Relaxed point defects in InGa2O4F (R-3m)

Each is one defect in a periodic cell, named by the atoms that it adds and removes. Nearby atoms may have rearranged, and its site needn't be the most stable one. Unless it was free, the lattice is the bulk crystal's, which may come from another functional.

One interstitial Ga atom (F9Ga19In9O36, charge +3), loosely relaxed in r2SCAN+rVV10:
73
Lattice="-4.9084 -8.5016 0 -9.8168 0 0 -3.2723 1.8892 -9.922" pbc="T T T"
In -11.47 -6.603 -9.763
In -8.166 -6.597 -9.751
In -9.811 -3.764 -9.84
In -8.191 -0.958 -9.847
In -4.917 -0.965 -9.744
O -14.736 -4.717 -8.957
O -13.004 -1.907 -8.9
O -9.886 -1.849 -8.875
O -11.399 0.876 -8.899
O -11.492 -4.692 -8.831
O -8.123 -4.668 -8.844
O -6.57 -1.971 -8.845
O -8.226 0.958 -8.831
O -4.918 0.952 -8.777
Ga -13.151 -1.952 -7.038
Ga -9.76 -1.925 -7.011
Ga -11.432 1.019 -7.036
O -14.729 -6.597 -6.883
O -8.166 -6.603 -6.929
Ga -14.729 -4.726 -6.933
Ga -11.466 -4.722 -6.887
Ga -8.156 -4.709 -6.887
O -13.109 -3.791 -6.88
O -9.814 -3.777 -6.919
Ga -6.554 -1.928 -6.887
O -8.184 -0.953 -6.914
O -4.919 -0.969 -6.94
Ga -8.19 0.949 -6.886
O -11.458 -6.612 -6.795
O -6.522 -3.798 -6.792
Ga -4.913 0.943 -6.848
O -11.456 -0.951 -6.69
F -14.635 -4.776 -4.969
F -8.275 -4.694 -4.969
F -11.44 -4.593 -4.961
F -9.848 -1.867 -4.99
F -6.61 -1.825 -4.969
F -3.286 -1.85 -5.032
F -4.735 0.839 -4.957
F -11.481 0.922 -5.029
F -8.281 0.878 -4.96
Ga -11.495 -0.93 -4.72
O -11.47 -2.634 -3.214
O -9.981 -0.073 -3.202
O -3.077 -0.11 -3.182
Ga -13.1 -7.567 -3.081
Ga -9.791 -7.568 -3.072
O -9.828 -5.684 -3.074
O -6.544 -5.682 -3.129
Ga -11.447 -4.701 -3.082
Ga -8.186 -4.742 -3.071
Ga -4.902 -4.725 -3.076
O -4.894 -2.824 -3.121
Ga -6.529 -1.868 -3.071
O -6.532 0.024 -3.074
O -13.069 -5.674 -3.015
O -8.187 -2.827 -3.008
Ga -9.764 -1.912 -2.783
Ga -6.532 -7.464 -2.728
Ga -3.348 -1.94 -2.725
O -9.707 -7.62 -1.151
O -13.182 -7.637 -1.147
O -8.151 -4.769 -1.12
O -4.954 -4.7 -1.106
O -11.43 -4.594 -1.15
O -6.492 -1.888 -1.12
O -9.875 -1.857 -0.959
O -6.541 -7.564 -0.917
O -3.261 -1.888 -0.915
In -13.088 -5.668 -0.161
In -8.16 -2.847 -0.155
In -9.82 -5.684 -0.111
In -6.532 0.01 -0.105

One interstitial Ga atom (F9Ga19In9O36, charge +1), loosely relaxed in r2SCAN+rVV10:
73
Lattice="-4.9084 -8.5016 0 -9.8168 0 0 -3.2723 1.8892 -9.922" pbc="T T T"
In -8.167 -6.594 -9.859
In -9.813 -3.778 -9.915
In -8.182 -0.951 -9.913
In -4.917 -0.966 -9.861
In -11.468 -6.604 -9.83
O -13.018 -1.867 -8.885
O -9.875 -1.859 -8.89
O -11.436 0.869 -8.888
O -14.729 -4.719 -8.837
O -11.456 -4.694 -8.844
O -8.169 -4.692 -8.846
O -6.564 -1.917 -8.845
O -8.209 0.932 -8.845
O -4.896 0.935 -8.834
Ga -13.16 -1.937 -7.025
Ga -9.744 -1.934 -7.025
Ga -11.449 1.031 -7.03
O -14.722 -6.606 -6.886
O -11.454 -6.614 -6.924
O -8.185 -6.592 -6.933
Ga -14.73 -4.721 -6.883
Ga -11.457 -4.731 -6.895
Ga -8.175 -4.711 -6.888
O -13.093 -3.786 -6.882
O -9.818 -3.788 -6.911
Ga -6.554 -1.902 -6.888
O -4.928 -0.954 -6.921
O -8.176 -0.942 -6.911
Ga -4.917 0.949 -6.889
Ga -8.179 0.95 -6.897
O -6.541 -3.782 -6.839
O -11.442 -0.951 -6.698
F -6.607 -7.445 -5.068
F -3.382 -1.893 -5.057
F -13.05 -7.53 -4.997
F -11.451 -4.77 -4.993
F -14.691 -4.743 -4.957
F -8.203 -4.686 -4.964
F -9.676 -1.973 -5.047
F -6.594 -1.896 -4.964
F -4.871 0.937 -4.999
Ga -11.457 -0.932 -4.739
O -9.815 -5.679 -3.061
O -6.542 -5.695 -3.058
Ga -8.182 -4.733 -3.055
O -11.483 -2.929 -3.064
O -4.889 -2.825 -3.06
Ga -6.54 -1.884 -3.056
O -6.531 0.005 -3.067
O -9.737 0.071 -3.069
Ga -13.038 -7.532 -3.036
Ga -9.838 -7.543 -3.029
O -13.083 -5.668 -3.019
Ga -11.448 -4.772 -3.034
Ga -4.905 -4.727 -3.04
O -8.212 -2.818 -2.978
O -3.329 0.026 -3.046
Ga -6.537 -7.567 -2.869
Ga -9.86 -1.863 -2.93
Ga -3.271 -1.893 -2.865
O -9.804 -7.564 -1.055
O -8.176 -4.763 -1.097
O -4.924 -4.715 -1.075
O -6.509 -1.875 -1.099
O -13.08 -7.574 -1.047
O -6.548 -7.578 -0.998
O -11.433 -4.719 -1.047
O -9.875 -1.856 -1.042
O -3.26 -1.878 -0.995
In -8.179 -2.837 -0.184
In -11.441 -8.485 -0.018
In -13.079 -5.674 -0.032
In -9.825 -5.686 -0.017

One interstitial Ga atom (F9Ga19In9O36, charge +2, atomic moments summing to 0.7 μB), loosely relaxed in r2SCAN+rVV10:
73
Lattice="-4.9084 -8.5016 0 -9.8168 0 0 -3.2723 1.8892 -9.922" pbc="T T T"
In -11.471 -6.601 -9.772
In -8.164 -6.596 -9.752
In -9.81 -3.765 -9.842
In -8.191 -0.958 -9.847
In -4.915 -0.967 -9.744
O -14.739 -4.713 -8.936
O -12.998 -1.901 -8.896
O -9.888 -1.848 -8.874
O -11.401 0.869 -8.894
O -11.488 -4.692 -8.831
O -8.121 -4.665 -8.842
O -6.571 -1.973 -8.843
O -8.224 0.957 -8.83
O -4.919 0.954 -8.781
Ga -13.149 -1.948 -7.035
Ga -9.758 -1.925 -7.01
Ga -11.435 1.016 -7.032
O -14.729 -6.598 -6.885
O -8.168 -6.599 -6.935
Ga -14.728 -4.725 -6.93
Ga -11.464 -4.721 -6.891
Ga -8.155 -4.706 -6.89
O -13.106 -3.788 -6.881
O -9.812 -3.778 -6.923
Ga -6.553 -1.925 -6.89
O -8.182 -0.952 -6.919
O -4.92 -0.967 -6.947
Ga -4.915 0.946 -6.854
Ga -8.19 0.95 -6.89
O -11.458 -6.611 -6.807
O -6.521 -3.795 -6.783
O -11.452 -0.953 -6.685
F -14.626 -4.784 -4.973
F -8.278 -4.698 -4.974
F -11.439 -4.611 -4.973
F -9.823 -1.881 -5.002
F -6.609 -1.815 -4.975
F -3.303 -1.845 -5.04
F -4.753 0.849 -4.969
F -8.264 0.886 -4.972
F -1.677 0.933 -5.037
Ga -11.49 -0.936 -4.715
O -11.472 -2.652 -3.218
O -9.968 -0.066 -3.207
O -3.103 -0.097 -3.173
Ga -13.103 -7.571 -3.078
Ga -9.789 -7.571 -3.067
O -9.83 -5.686 -3.073
O -6.544 -5.677 -3.129
Ga -11.446 -4.698 -3.08
Ga -8.189 -4.746 -3.07
Ga -4.899 -4.729 -3.073
O -4.901 -2.831 -3.122
Ga -6.528 -1.866 -3.07
O -6.533 0.024 -3.072
O -13.068 -5.677 -3.009
O -8.18 -2.833 -3.002
Ga -9.764 -1.913 -2.791
Ga -6.534 -7.465 -2.737
Ga -3.35 -1.941 -2.733
O -13.175 -7.637 -1.131
O -9.719 -7.614 -1.134
O -8.152 -4.775 -1.114
O -4.953 -4.7 -1.1
O -11.427 -4.601 -1.135
O -6.488 -1.886 -1.114
O -9.878 -1.856 -0.962
O -6.538 -7.566 -0.92
O -3.259 -1.89 -0.917
In -13.083 -5.67 -0.16
In -8.16 -2.847 -0.164
In -9.823 -5.684 -0.099
In -6.533 0.013 -0.091

One interstitial In atom (F9Ga18In10O36, charge +3), loosely relaxed in r2SCAN+rVV10:
73
Lattice="-4.9084 -8.5016 0 -9.8168 0 0 -3.2723 1.8892 -9.922" pbc="T T T"
In -11.451 -6.598 -9.856
In -9.828 -3.785 -9.862
In -8.176 -6.613 -9.797
In -8.211 -0.926 -9.804
O -14.73 -4.716 -9.046
O -13.103 -1.89 -9.045
O -6.483 -1.924 -9.008
O -11.541 -4.671 -8.801
O -8.086 -4.643 -8.802
O -9.872 -1.901 -8.831
O -4.929 0.82 -8.803
O -11.409 0.924 -8.846
O -8.204 0.999 -8.831
Ga -14.729 -4.852 -7.246
Ga -6.619 -1.85 -7.195
Ga -12.987 -1.831 -7.244
O -8.192 -0.944 -6.974
O -11.434 -6.6 -6.86
O -8.198 -6.607 -6.925
Ga -11.466 -4.72 -6.873
Ga -8.167 -4.719 -6.869
O -9.821 -3.809 -6.853
Ga -9.835 -1.915 -6.882
O -11.455 -0.947 -6.854
Ga -11.459 0.944 -6.877
Ga -4.909 0.925 -6.869
Ga -8.172 0.964 -6.881
O -14.725 -6.618 -6.84
O -13.243 -3.696 -6.818
O -6.379 -3.711 -6.772
O -4.889 -1.126 -6.77
In -4.874 -2.855 -5.265
F -6.625 -7.515 -4.985
F -11.671 -4.594 -4.983
F -8.021 -4.635 -4.989
F -9.782 -1.946 -4.983
F -6.666 -1.814 -4.953
F -4.913 0.768 -4.988
F -8.091 0.931 -4.982
F -14.682 -4.882 -4.894
F -12.927 -1.856 -4.897
O -9.808 -5.668 -3.193
O -4.912 -2.828 -3.187
O -9.835 0.018 -3.171
Ga -13.112 -7.577 -3.066
Ga -9.798 -7.555 -3.062
Ga -11.442 -4.724 -3.096
Ga -8.171 -4.732 -3.061
Ga -9.805 -1.849 -3.066
O -3.251 0.023 -3.054
Ga -6.536 -7.559 -3.028
O -13.09 -5.684 -2.971
O -6.551 -5.692 -3.048
O -11.434 -2.816 -2.964
O -8.189 -2.835 -3.027
O -6.542 0.015 -3.013
Ga -4.931 -4.819 -2.903
Ga -6.625 -1.839 -2.936
Ga -3.197 -1.814 -2.905
O -11.421 -4.742 -1.171
O -13.15 -7.621 -1.108
O -9.774 -7.578 -1.121
O -8.142 -4.741 -1.119
O -6.484 -1.926 -1.07
O -9.784 -1.801 -1.107
O -6.525 -7.568 -1.001
O -4.965 -4.66 -1.042
O -3.355 -1.867 -1.043
In -13.096 -5.686 -0.223
In -9.792 -5.681 -0.177
In -11.439 -2.817 -0.23
In -8.166 -2.822 -0.107
In -6.545 -0.017 -0.12

One interstitial In atom (F9Ga18In10O36, charge +1), loosely relaxed in r2SCAN+rVV10:
73
Lattice="-4.9084 -8.5016 0 -9.8168 0 0 -3.2723 1.8892 -9.922" pbc="T T T"
In -11.478 -6.598 -9.8
In -9.809 -3.764 -9.84
In -8.19 -0.959 -9.842
In -8.162 -6.591 -9.74
In -4.918 -0.97 -9.744
O -14.751 -4.708 -8.908
O -12.998 -1.899 -8.903
O -9.882 -1.851 -8.879
O -11.398 0.87 -8.904
O -11.481 -4.704 -8.831
O -8.115 -4.651 -8.842
O -6.573 -1.98 -8.843
O -8.212 0.959 -8.832
O -4.936 0.96 -8.797
Ga -11.436 1.04 -7.051
O -8.185 -6.588 -6.996
Ga -13.165 -1.954 -7.048
Ga -9.743 -1.933 -7.015
O -4.931 -0.956 -6.992
O -14.715 -6.595 -6.911
Ga -14.727 -4.725 -6.919
Ga -11.463 -4.727 -6.895
Ga -8.156 -4.702 -6.893
O -13.101 -3.798 -6.911
O -9.813 -3.79 -6.946
Ga -6.552 -1.923 -6.893
O -8.172 -0.944 -6.945
Ga -4.92 0.95 -6.869
Ga -8.183 0.953 -6.896
O -11.457 -6.611 -6.797
O -6.522 -3.792 -6.765
O -11.449 -0.949 -6.767
F -6.617 -7.38 -5.09
F -3.458 -1.92 -5.084
F -14.61 -4.794 -4.974
F -8.278 -4.723 -4.981
F -11.447 -4.608 -4.986
F -9.664 -1.978 -5.028
F -6.592 -1.8 -4.981
F -4.735 0.845 -4.99
F -8.27 0.887 -4.985
In -11.481 -0.926 -4.671
O -11.474 -2.719 -3.166
O -9.925 -0.038 -3.169
Ga -13.097 -7.57 -3.067
Ga -9.798 -7.568 -3.059
O -9.836 -5.69 -3.087
O -6.543 -5.652 -3.101
Ga -8.196 -4.753 -3.065
Ga -11.446 -4.707 -3.068
Ga -4.895 -4.733 -3.064
O -4.925 -2.848 -3.103
Ga -6.527 -1.861 -3.066
O -3.168 -0.062 -3.104
O -6.534 0.028 -3.083
O -13.065 -5.681 -3.008
O -8.154 -2.851 -2.969
Ga -9.743 -1.931 -2.777
Ga -6.536 -7.441 -2.721
Ga -3.372 -1.957 -2.724
O -13.159 -7.631 -1.11
O -9.749 -7.594 -1.11
O -8.163 -4.789 -1.103
O -4.947 -4.703 -1.091
O -11.422 -4.625 -1.112
O -6.48 -1.873 -1.104
O -6.53 -7.562 -0.907
O -9.876 -1.854 -0.95
O -3.261 -1.9 -0.91
In -13.079 -5.673 -0.156
In -8.153 -2.851 -0.175
In -11.44 -8.482 -0.069
In -9.828 -5.688 -0.067

One interstitial In atom (F9Ga18In10O36, charge +2, atomic moments summing to 0.7 μB), loosely relaxed in r2SCAN+rVV10:
73
Lattice="-4.9084 -8.5016 0 -9.8168 0 0 -3.2723 1.8892 -9.922" pbc="T T T"
In -11.45 -6.597 -9.867
In -9.828 -3.787 -9.873
In -8.178 -6.613 -9.79
In -8.211 -0.927 -9.791
O -14.735 -4.72 -9.043
O -13.103 -1.883 -9.041
O -6.479 -1.926 -9.009
O -11.408 0.923 -8.853
O -11.53 -4.677 -8.819
O -8.094 -4.644 -8.821
O -9.879 -1.904 -8.839
O -4.933 0.828 -8.821
O -8.203 1.007 -8.841
Ga -14.731 -4.852 -7.234
Ga -12.986 -1.824 -7.232
Ga -6.619 -1.849 -7.187
O -8.2 -0.936 -6.985
O -11.431 -6.595 -6.862
O -8.2 -6.604 -6.939
Ga -11.469 -4.714 -6.881
Ga -8.164 -4.713 -6.875
O -9.821 -3.81 -6.856
Ga -9.834 -1.918 -6.886
Ga -11.46 0.947 -6.881
Ga -4.911 0.922 -6.875
Ga -8.167 0.968 -6.887
O -14.724 -6.628 -6.837
O -13.223 -3.705 -6.827
O -6.4 -3.722 -6.772
O -4.888 -1.1 -6.77
O -11.443 -0.939 -6.848
In -4.876 -2.856 -5.272
F -6.644 -7.503 -4.981
F -11.663 -4.598 -4.972
F -8.033 -4.648 -4.978
F -9.776 -1.962 -4.978
F -4.912 0.784 -4.978
F -8.079 0.932 -4.979
F -14.673 -4.896 -4.883
F -12.91 -1.857 -4.885
F -6.684 -1.804 -4.941
O -9.809 -5.669 -3.189
O -4.911 -2.829 -3.188
O -9.836 0.016 -3.187
Ga -13.112 -7.58 -3.066
Ga -9.799 -7.554 -3.06
Ga -11.44 -4.726 -3.09
Ga -8.172 -4.734 -3.06
Ga -9.804 -1.851 -3.065
Ga -6.536 -7.56 -3.03
O -13.087 -5.689 -2.962
O -6.551 -5.692 -3.041
O -11.431 -2.819 -2.954
O -8.19 -2.837 -3.019
O -6.543 0.014 -3.004
O -3.253 0.021 -3.048
Ga -4.928 -4.817 -2.905
Ga -6.622 -1.843 -2.937
Ga -3.2 -1.82 -2.905
O -11.418 -4.745 -1.166
O -13.153 -7.625 -1.111
O -9.778 -7.572 -1.122
O -8.149 -4.742 -1.122
O -6.481 -1.929 -1.071
O -9.783 -1.798 -1.11
O -6.52 -7.572 -1.018
O -4.963 -4.654 -1.045
O -3.36 -1.872 -1.044
In -13.097 -5.687 -0.221
In -9.793 -5.68 -0.159
In -11.44 -2.816 -0.228
In -8.166 -2.822 -0.108
In -6.546 -0.018 -0.122

F in place of one O atom (F10Ga18In9O35, charge +1), loosely relaxed in r2SCAN+rVV10:
72
Lattice="-4.9084 -8.5016 0 -9.8168 0 0 -3.2723 1.8892 -9.922" pbc="T T T"
In -6.554 -3.779 -9.889
In -8.181 -0.945 -9.896
In -4.914 -0.939 -9.883
O -14.699 -4.715 -8.86
O -8.217 -4.717 -8.86
O -13.082 -1.919 -8.858
O -9.827 -1.922 -8.862
O -11.458 0.943 -8.853
O -8.155 0.968 -8.862
O -4.936 0.972 -8.861
F -11.451 -4.731 -8.849
O -6.549 -1.891 -8.828
O -14.729 -6.615 -6.882
O -11.458 -6.569 -6.903
O -8.187 -6.612 -6.879
Ga -14.725 -4.728 -6.902
Ga -8.197 -4.728 -6.894
O -13.052 -3.803 -6.904
O -9.863 -3.801 -6.91
O -6.555 -3.79 -6.879
Ga -13.087 -1.892 -6.902
Ga -9.827 -1.893 -6.895
Ga -6.556 -1.888 -6.873
O -11.456 -0.946 -6.876
O -8.197 -0.938 -6.9
O -4.909 -0.938 -6.882
Ga -11.458 0.944 -6.894
Ga -8.185 0.951 -6.895
Ga -4.915 0.955 -6.894
Ga -11.457 -4.726 -6.694
F -6.556 -7.554 -4.967
F -9.846 -7.516 -4.965
F -14.694 -4.713 -4.987
F -8.245 -4.718 -4.965
F -13.088 -1.916 -4.985
F -9.785 -1.93 -4.972
F -6.589 -1.874 -4.96
F -8.137 0.942 -4.972
F -11.407 -4.745 -4.862
Ga -6.542 -7.557 -3.054
O -13.086 -5.672 -3.064
Ga -4.892 -4.715 -3.06
O -11.446 -2.83 -3.067
O -4.913 -2.83 -3.089
Ga -3.271 -1.906 -3.06
Ga -13.083 -7.555 -3.037
Ga -9.815 -7.557 -3.042
O -9.818 -5.667 -2.98
O -6.537 -5.661 -3.047
Ga -11.463 -4.714 -2.967
Ga -8.18 -4.725 -3.042
O -8.176 -2.843 -3.017
Ga -9.814 -1.893 -3.037
Ga -6.541 -1.89 -3.028
O -9.815 0.001 -3.05
O -6.534 0.002 -3.024
O -3.273 -0.008 -3.039
O -13.09 -7.547 -1.065
O -6.574 -7.539 -1.064
O -11.504 -4.693 -1.054
O -4.864 -4.695 -1.098
O -9.83 -1.894 -1.064
O -6.533 -1.895 -1.063
O -3.273 -1.947 -1.098
O -9.787 -7.542 -1.046
O -8.176 -4.762 -1.047
In -9.877 -5.633 -0.09
In -6.477 -5.63 -0.1
In -3.273 -0.08 -0.11
In -8.181 -2.833 -0.008
In -9.817 -0.001 -0.007
In -6.547 -0.004 0

F in place of one Ga atom (F10Ga17In9O36, charge +2, atomic moments summing to 1.7 μB), loosely relaxed in r2SCAN+rVV10:
72
Lattice="-4.9084 -8.5016 0 -9.8168 0 0 -3.2723 1.8892 -9.922" pbc="T T T"
In -6.544 -3.772 -9.916
In -11.449 -0.941 -9.918
In -8.167 -0.941 -9.896
In -4.927 -0.95 -9.921
In -9.816 1.885 -9.914
O -14.701 -4.697 -8.876
O -8.203 -4.722 -8.857
O -13.106 -1.925 -8.879
O -11.46 0.943 -8.854
O -9.805 -1.923 -8.838
O -6.551 -1.893 -8.831
O -8.124 0.98 -8.826
O -4.953 0.977 -8.844
O -10.745 -4.299 -7.932
O -9.921 -3.84 -6.983
O -13.267 -3.709 -7.008
O -11.483 -6.655 -6.94
O -14.759 -6.632 -6.9
O -8.195 -6.648 -6.876
Ga -14.848 -4.77 -6.921
Ga -8.179 -4.8 -6.896
O -6.62 -3.782 -6.888
Ga -6.585 -1.885 -6.874
Ga -13.136 -1.802 -6.927
Ga -9.869 -1.823 -6.897
O -11.486 -0.931 -6.879
O -8.229 -0.946 -6.896
O -4.956 -0.923 -6.892
Ga -11.473 0.936 -6.892
Ga -8.233 0.931 -6.865
Ga -4.92 0.944 -6.864
F -12.396 -4.212 -5.933
F -6.542 -7.536 -4.972
F -8.25 -4.712 -4.988
F -4.979 -4.735 -5.02
F -9.75 -2.068 -5.024
F -3.305 -1.86 -5.024
F -6.622 -1.844 -4.958
F -8.095 0.907 -4.974
F -4.932 0.94 -4.954
F -10.93 -5.133 -4.851
O -11.444 -2.865 -3.16
Ga -6.528 -7.569 -3.061
O -13.083 -5.677 -3.137
Ga -11.419 -4.764 -3.129
Ga -8.152 -4.738 -3.056
Ga -4.872 -4.715 -3.095
O -4.908 -2.834 -3.114
Ga -9.817 -1.926 -3.06
Ga -3.256 -1.93 -3.098
O -9.81 -0.027 -3.078
Ga -13.072 -7.56 -3.037
Ga -9.78 -7.573 -3.045
O -6.519 -5.672 -3.014
O -8.165 -2.863 -2.99
Ga -6.53 -1.89 -3.028
O -6.505 0.008 -2.975
O -3.248 -0.025 -3.028
O -9.728 -5.712 -2.795
O -13.097 -7.547 -1.072
O -11.536 -4.681 -1.139
O -4.841 -4.682 -1.118
O -3.27 -1.955 -1.125
O -9.841 -1.903 -1.076
O -9.742 -7.565 -0.974
O -6.577 -7.539 -1.036
O -8.134 -4.766 -0.982
O -6.518 -1.898 -1.045
In -9.911 -5.606 -0.21
In -6.429 -5.623 -0.141
In -3.253 -0.119 -0.12
In -9.812 -0.014 -0.005

F in place of one Ga atom (F10Ga17In9O36, charge -2), loosely relaxed in r2SCAN+rVV10:
72
Lattice="-4.9084 -8.5016 0 -9.8168 0 0 -3.2723 1.8892 -9.922" pbc="T T T"
In -6.552 -3.778 -9.882
In -11.461 -0.93 -9.878
In -4.914 -0.936 -9.918
In -9.841 1.879 -9.908
In -11.462 -6.615 -9.6
In -9.822 -3.783 -9.633
O -11.572 -4.653 -8.978
O -8.104 -4.838 -8.867
O -14.721 -4.713 -8.87
O -13.118 -1.91 -8.871
O -9.783 -1.756 -8.861
O -8.31 0.835 -8.861
O -4.769 0.919 -8.868
O -11.496 0.972 -8.863
O -6.572 -1.865 -8.849
O -11.476 -6.815 -7.125
O -9.667 -3.685 -7.095
O -13.259 -3.692 -6.989
O -14.751 -6.627 -6.888
Ga -14.824 -4.774 -6.918
Ga -8.234 -4.73 -6.862
O -6.577 -3.781 -6.894
Ga -9.8 -1.908 -6.892
Ga -6.558 -1.881 -6.895
Ga -13.106 -1.793 -6.919
O -11.461 -0.931 -6.919
O -4.924 -0.916 -6.863
Ga -11.478 0.95 -6.887
Ga -8.177 0.915 -6.9
Ga -4.937 0.989 -6.865
O -8.181 -6.622 -6.78
O -8.176 -0.964 -6.728
F -12.32 -4.218 -5.992
F -13.172 -7.485 -4.964
F -4.903 -4.65 -4.983
F -6.38 -1.994 -4.956
F -3.314 -1.941 -4.982
F -9.969 -1.834 -4.958
F -9.838 -7.488 -4.912
F -8.168 -4.768 -4.916
F -11.35 0.871 -4.944
F -10.856 -4.924 -4.734
O -8.185 -2.828 -3.169
Ga -13.066 -7.542 -3.062
O -6.496 -5.685 -3.113
O -13.057 -5.644 -3.104
Ga -9.819 -1.907 -3.061
Ga -6.554 -1.892 -3.051
O -6.549 -0.012 -3.145
O -3.243 -0.023 -3.136
Ga -9.79 -7.613 -2.989
Ga -6.541 -7.56 -2.976
Ga -11.384 -4.748 -3.024
Ga -8.118 -4.722 -2.993
Ga -4.882 -4.745 -3.014
O -11.465 -2.843 -3.047
O -4.888 -2.846 -2.954
Ga -3.251 -1.888 -3.011
O -9.795 -0.006 -2.986
O -9.695 -5.741 -2.727
O -9.828 -7.733 -1.064
O -13.042 -7.527 -1.122
O -4.918 -4.784 -1.05
O -11.485 -4.712 -1.077
O -8.042 -4.623 -1.069
O -9.8 -1.942 -1.118
O -6.607 -1.868 -1.13
O -6.59 -7.543 -1.049
O -3.246 -1.834 -1.044
In -9.78 -5.694 -0.209
In -9.821 0 -0.155
In -4.919 -2.834 -0.147

F in place of one Ga atom (F10Ga17In9O36, charge -4), loosely relaxed in r2SCAN+rVV10:
72
Lattice="-4.9084 -8.5016 0 -9.8168 0 0 -3.2723 1.8892 -9.922" pbc="T T T"
In -9.834 -3.782 -9.883
In -11.396 -0.937 -9.872
In -8.109 -0.94 -9.876
In -6.516 -3.8 -9.695
In -11.43 -6.599 -9.541
O -11.482 -4.609 -8.954
O -14.666 -4.815 -8.866
O -8.228 -4.804 -8.931
O -13.031 -1.882 -8.892
O -9.741 -1.84 -8.885
O -8.334 0.903 -8.87
O -4.686 0.889 -8.95
O -11.483 0.969 -8.914
O -6.408 -1.851 -8.817
O -11.378 -6.943 -7.313
O -6.672 -3.933 -7.007
Ga -8.307 -4.705 -6.872
O -9.742 -3.66 -6.905
Ga -6.179 -2.034 -6.876
Ga -9.644 -1.872 -6.898
Ga -13.039 -1.823 -6.875
O -11.382 -0.964 -6.927
O -8.025 -0.934 -6.86
Ga -11.514 0.9 -6.937
Ga -8.154 1.041 -6.874
Ga -4.857 1.046 -6.872
O -14.845 -6.759 -6.835
O -8.155 -6.575 -6.839
Ga -14.711 -4.837 -6.832
O -14.291 -3.075 -6.826
O -4.733 -0.724 -6.717
F -12.947 -5.326 -6.557
F -6.419 -1.964 -4.969
F -9.926 -7.293 -4.885
F -8.154 -4.867 -4.89
F -5.151 -4.82 -4.862
F -12.829 -1.958 -4.892
F -9.858 -1.712 -4.936
F -8.128 0.928 -4.947
F -1.713 0.901 -4.917
F -11.139 -4.543 -4.787
O -8.144 -2.83 -3.195
Ga -13.056 -7.519 -3.052
O -13.059 -5.643 -3.128
Ga -9.772 -1.874 -3.07
Ga -6.507 -1.914 -3.053
O -6.54 -0.026 -3.078
O -3.304 -0.022 -3.138
Ga -9.808 -7.559 -2.992
Ga -6.578 -7.575 -3.006
Ga -11.408 -4.705 -3.022
Ga -8.149 -4.72 -3.015
Ga -4.88 -4.745 -2.981
O -4.849 -2.85 -3.042
Ga -3.238 -1.878 -2.98
O -9.792 0.044 -3.006
O -6.521 -5.691 -2.934
O -11.414 -2.779 -2.858
O -9.76 -5.678 -2.836
O -9.785 -7.649 -1.074
O -6.614 -7.61 -1.089
O -13.038 -7.489 -1.112
O -11.487 -4.755 -1.053
O -8.118 -4.622 -1.098
O -9.675 -1.909 -1.15
O -6.52 -1.924 -1.128
O -4.828 -4.731 -1.023
O -3.266 -1.821 -1.005
In -9.797 0.014 -0.167
In -9.791 -5.694 -0.062
In -11.375 -2.822 -0.087
In -6.54 -0.016 -0.06

F in place of one Ga atom (F10Ga17In9O36, charge +3, atomic moments summing to 0.9 μB), loosely relaxed in r2SCAN+rVV10:
72
Lattice="-4.9084 -8.5016 0 -9.8168 0 0 -3.2723 1.8892 -9.922" pbc="T T T"
In -6.552 -3.776 -9.896
In -8.175 -0.939 -9.872
In -4.918 -0.942 -9.893
O -8.228 -4.715 -8.873
O -9.822 -1.944 -8.863
O -11.455 0.947 -8.868
O -8.116 1.028 -8.86
O -4.974 0.995 -8.865
O -14.696 -4.711 -8.844
O -13.099 -1.927 -8.832
O -6.539 -1.894 -8.839
O -10.761 -4.302 -7.989
O -9.962 -3.871 -7.017
O -11.475 -6.67 -6.881
O -8.195 -6.653 -6.888
O -14.758 -6.637 -6.876
Ga -14.852 -4.781 -6.896
Ga -8.178 -4.809 -6.926
O -13.195 -3.763 -6.941
O -6.619 -3.785 -6.923
Ga -6.585 -1.891 -6.875
Ga -13.119 -1.806 -6.885
Ga -9.867 -1.829 -6.907
O -11.477 -0.929 -6.884
O -8.227 -0.943 -6.934
O -4.947 -0.941 -6.889
Ga -11.47 0.936 -6.902
Ga -8.237 0.93 -6.885
Ga -4.907 0.924 -6.904
F -12.422 -4.285 -5.828
F -6.579 -7.539 -4.966
F -8.215 -4.682 -5.012
F -5.043 -4.718 -5.01
F -9.762 -2.096 -5.035
F -6.624 -1.861 -4.967
F -3.286 -1.874 -5.001
F -8.085 0.926 -4.984
F -4.936 0.937 -4.967
F -10.736 -5.084 -4.647
O -13.091 -5.66 -3.173
Ga -13.077 -7.557 -3.056
Ga -9.791 -7.642 -3.08
Ga -6.527 -7.572 -3.075
Ga -8.105 -4.701 -3.101
Ga -4.886 -4.702 -3.095
O -11.455 -2.835 -3.128
O -4.917 -2.827 -3.123
Ga -9.812 -1.913 -3.063
Ga -3.276 -1.925 -3.078
O -9.805 -0.024 -3.088
O -9.724 -5.722 -2.951
O -6.518 -5.671 -3.004
Ga -11.518 -4.689 -2.994
O -8.169 -2.852 -2.999
Ga -6.538 -1.894 -3.034
O -6.522 -0.003 -2.987
O -3.253 -0.035 -3.01
O -13.094 -7.523 -1.088
O -6.572 -7.54 -1.061
O -11.477 -4.717 -1.095
O -4.825 -4.674 -1.126
O -3.276 -1.973 -1.113
O -9.845 -1.906 -1.071
O -6.514 -1.9 -1.052
O -9.752 -7.485 -1.028
O -8.204 -4.795 -1.033
In -6.44 -5.615 -0.198
In -3.259 -0.095 -0.183
In -9.887 -5.617 -0.038
In -8.18 -2.833 -0.015
In -9.812 -0.005 -0.013
In -6.551 0.003 -0.024
